Relaxed structures: Cmcm TiSi2(021) on Fd-3m La2Zr2O7(110)

6 cells of TiSi2(021) on 2 of La2Zr2O7(110), with [100] along [001]; the film is strained by +2.1% and −0.1% in the plane and −0.5% along its normal. The learned potential PET-MAD placed the film on the substrate, for up to three pairs of terminations. DFT then relaxed up to 6 Å on each side of the interface, with the rest of the substrate held and the rest of the film rigid, and the same atoms of each slab alone.

The strained slab of Cmcm TiSi2(021) alone (96 Si and 48 Ti atoms), relaxed in r2SCAN+rVV10:
144
Lattice="0 10.7837 0 -15.2505 0 0 0 0 25.6" pbc="T T F"
Si -5.804 1.366 6.977
Si -13.429 3.163 6.977
Si -5.804 4.961 6.977
Si -13.429 6.758 6.977
Si -5.804 8.555 6.977
Si -13.429 10.353 6.977
Si -9.242 1.366 7.271
Si -1.616 3.163 7.271
Si -9.242 4.961 7.271
Si -1.616 6.758 7.271
Si -9.242 8.555 7.271
Si -1.617 10.353 7.271
Ti -11.801 1.366 7.987
Ti -4.175 3.163 7.987
Ti -11.801 4.961 7.987
Ti -4.175 6.758 7.987
Ti -11.801 8.555 7.987
Ti -4.176 10.353 7.987
Ti -14.99 1.366 8.27
Ti -7.365 3.163 8.269
Ti -14.99 4.961 8.269
Ti -7.365 6.758 8.269
Ti -14.99 8.555 8.269
Ti -7.365 10.353 8.269
Si -2.342 1.366 8.753
Si -9.968 3.163 8.753
Si -2.342 4.961 8.753
Si -9.968 6.758 8.753
Si -2.342 8.555 8.753
Si -9.967 10.353 8.753
Si -5.56 1.366 9.269
Si -13.185 3.163 9.269
Si -5.56 4.96 9.269
Si -13.185 6.758 9.269
Si -5.56 8.555 9.269
Si -13.185 10.352 9.269
Si -7.801 1.366 10.049
Si -0.176 3.164 10.049
Si -7.801 4.961 10.049
Si -0.176 6.758 10.049
Si -7.801 8.556 10.049
Si -0.176 10.353 10.049
Si -10.829 1.367 10.432
Si -3.204 3.164 10.432
Si -10.829 4.961 10.432
Si -3.204 6.759 10.432
Si -10.829 8.556 10.432
Si -3.204 10.353 10.432
Ti -13.422 1.365 11.101
Ti -5.797 3.163 11.101
Ti -13.422 4.96 11.101
Ti -5.797 6.757 11.101
Ti -13.422 8.555 11.101
Ti -5.797 10.352 11.101
Ti -1.449 1.367 11.385
Ti -9.074 3.164 11.385
Ti -1.449 4.961 11.385
Ti -9.074 6.759 11.385
Ti -1.449 8.556 11.385
Ti -9.074 10.353 11.385
Si -4.027 1.367 11.987
Si -11.652 3.164 11.987
Si -4.027 4.961 11.987
Si -11.652 6.759 11.987
Si -4.027 8.556 11.987
Si -11.652 10.353 11.987
Si -7.148 1.364 12.39
Si -14.773 3.161 12.39
Si -7.148 4.958 12.39
Si -14.773 6.756 12.39
Si -7.148 8.553 12.39
Si -14.773 10.35 12.39
Si -9.383 1.369 13.219
Si -1.758 3.166 13.219
Si -9.383 4.963 13.219
Si -1.758 6.761 13.219
Si -9.383 8.558 13.219
Si -1.758 10.355 13.219
Si -12.5 1.368 13.586
Si -4.874 3.165 13.586
Si -12.5 4.963 13.586
Si -4.874 6.76 13.586
Si -12.5 8.557 13.586
Si -4.874 10.355 13.586
Ti -15.054 1.365 14.2
Ti -7.429 3.162 14.2
Ti -15.054 4.959 14.2
Ti -7.429 6.756 14.2
Ti -15.054 8.554 14.2
Ti -7.429 10.351 14.2
Ti -3.1 1.365 14.467
Ti -10.725 3.163 14.467
Ti -3.1 4.96 14.467
Ti -10.725 6.757 14.467
Ti -3.1 8.555 14.467
Ti -10.725 10.352 14.467
Si -5.662 1.369 15.128
Si -13.288 3.166 15.128
Si -5.662 4.963 15.128
Si -13.288 6.761 15.128
Si -5.662 8.558 15.128
Si -13.288 10.355 15.128
Si -8.718 1.367 15.537
Si -1.093 3.164 15.537
Si -8.718 4.961 15.537
Si -1.093 6.759 15.537
Si -8.718 8.556 15.537
Si -1.093 10.353 15.537
Si -10.965 1.366 16.315
Si -3.34 3.163 16.315
Si -10.965 4.96 16.315
Si -3.34 6.758 16.315
Si -10.965 8.555 16.315
Si -3.34 10.352 16.315
Si -14.154 1.366 16.753
Si -6.529 3.163 16.753
Si -14.154 4.961 16.753
Si -6.529 6.758 16.753
Si -14.154 8.555 16.753
Si -6.529 10.353 16.753
Ti -1.501 1.365 17.345
Ti -9.126 3.163 17.345
Ti -1.501 4.96 17.345
Ti -9.126 6.757 17.345
Ti -1.501 8.555 17.345
Ti -9.126 10.352 17.345
Ti -4.716 1.366 17.578
Ti -12.341 3.163 17.578
Ti -4.716 4.96 17.578
Ti -12.341 6.758 17.578
Ti -4.716 8.555 17.578
Ti -12.341 10.352 17.578
Si -7.255 1.367 18.234
Si -14.88 3.164 18.234
Si -7.255 4.962 18.234
Si -14.88 6.759 18.234
Si -7.255 8.556 18.234
Si -14.88 10.353 18.234
Si -10.754 1.367 18.619
Si -3.129 3.164 18.619
Si -10.754 4.962 18.619
Si -3.129 6.759 18.619
Si -10.754 8.556 18.619
Si -3.129 10.353 18.619
